Relaxed structures: I4/mmm VNi3(001) on Fm-3m Cu(100)

1 cell of VNi3(001) on 2 of Cu(100), with [010] along [001]; the film is strained by +2.5% and +2.5% in the plane and −2.5% along its normal. The learned potential PET-MAD placed the film on the substrate, for up to three pairs of terminations. DFT then relaxed up to 6 Å on each side of the interface, with the rest of the substrate held and the rest of the film rigid, and the same atoms of each slab alone.

The interface (14 Cu, 12 Ni and 4 V atoms), relaxed in r2SCAN+rVV10:
30
Lattice="2.5239 2.5239 0 -2.5239 2.5239 0 0 0 38.4" pbc="T T F"
Cu 0 2.523 7.053
Cu 0 5.047 7.053
Cu -1.263 3.784 8.771
Cu 1.261 3.784 8.771
Cu 0.001 0.001 10.549
Cu 0.001 2.525 10.549
Cu -1.262 1.262 12.303
Cu 1.262 1.262 12.303
Cu -2.524 2.523 14.061
Cu 0 2.523 14.061
Cu -1.262 3.785 15.811
Cu 1.262 3.785 15.832
Cu 0 2.522 17.599
Cu 0 5.046 17.599
Ni 1.263 3.783 19.374
V -1.262 3.784 19.468
Ni 0 2.521 21.12
Ni 0 5.045 21.12
Ni -1.262 3.783 22.856
V 1.262 3.783 22.881
Ni 0 2.521 24.584
Ni 0 5.045 24.584
V -1.262 3.783 26.316
Ni 1.262 3.783 26.316
Ni 0.001 2.52 28.027
Ni 0 5.044 28.027
V -1.26 1.26 29.784
Ni -1.262 3.782 29.777
Ni 0.002 2.521 31.375
Ni 0.003 5.043 31.375

The strained slab of I4/mmm VNi3(001) alone (12 Ni and 4 V atoms), relaxed in r2SCAN+rVV10:
16
Lattice="2.5239 2.5239 0 -2.5239 2.5239 0 0 0 25.6" pbc="T T F"
V -1.261 3.783 6.804
Ni 1.259 3.783 6.885
Ni -0.002 2.521 8.521
Ni -0.002 5.045 8.521
Ni -1.264 3.782 10.257
V 1.259 3.783 10.281
Ni -0.002 2.52 11.982
Ni -0.002 5.044 11.982
V -1.264 3.782 13.715
Ni 1.26 3.782 13.715
Ni -0.001 2.519 15.425
Ni -0.002 5.043 15.426
Ni -1.264 3.781 17.175
V 1.262 3.783 17.183
Ni 0 2.52 18.774
Ni 0.001 5.042 18.773

The interface (14 Cu, 12 Ni and 4 V atoms), relaxed in r2SCAN+rVV10:
30
Lattice="2.5239 2.5239 0 -2.5239 2.5239 0 0 0 38.4" pbc="T T F"
Cu 0 2.523 7.083
Cu 0 5.047 7.083
Cu -1.263 3.784 8.801
Cu 1.261 3.784 8.801
Cu 0.001 0.001 10.579
Cu 0.001 2.525 10.579
Cu -1.262 1.262 12.333
Cu 1.262 1.262 12.333
Cu -2.524 2.523 14.091
Cu 0 2.523 14.089
Cu -1.261 1.261 15.852
Cu -1.261 3.785 15.852
Cu 0.001 2.522 17.593
Cu 0.001 5.046 17.613
Ni -1.261 3.784 19.34
Ni 1.263 3.784 19.339
V 0.001 2.521 20.998
Ni 0.001 5.046 20.987
Ni -1.261 3.783 22.731
Ni 1.263 3.783 22.731
Ni 0.001 2.521 24.443
V 0.001 5.045 24.443
Ni -1.261 3.783 26.175
Ni 1.263 3.783 26.175
Ni -2.519 2.523 27.9
V -0.001 2.523 27.879
Ni -1.26 1.26 29.638
Ni -1.259 3.782 29.637
V -2.52 2.522 31.333
Ni 0.003 2.521 31.3

The strained slab of I4/mmm VNi3(001) alone (12 Ni and 4 V atoms), relaxed in r2SCAN+rVV10:
16
Lattice="2.5239 2.5239 0 -2.5239 2.5239 0 0 0 25.6" pbc="T T F"
Ni -1.261 3.781 6.827
Ni 1.263 3.781 6.827
V 0 2.52 8.436
Ni 0.001 5.043 8.408
Ni -1.261 3.781 10.177
Ni 1.263 3.781 10.177
Ni 0.001 2.519 11.884
V 0.001 5.043 11.884
Ni -1.261 3.781 13.616
Ni 1.263 3.781 13.616
Ni -2.52 2.522 15.341
V -0.001 2.521 15.32
Ni -1.259 3.78 17.078
Ni 1.264 3.782 17.079
Ni 0.003 2.519 18.742
V -2.52 2.521 18.774
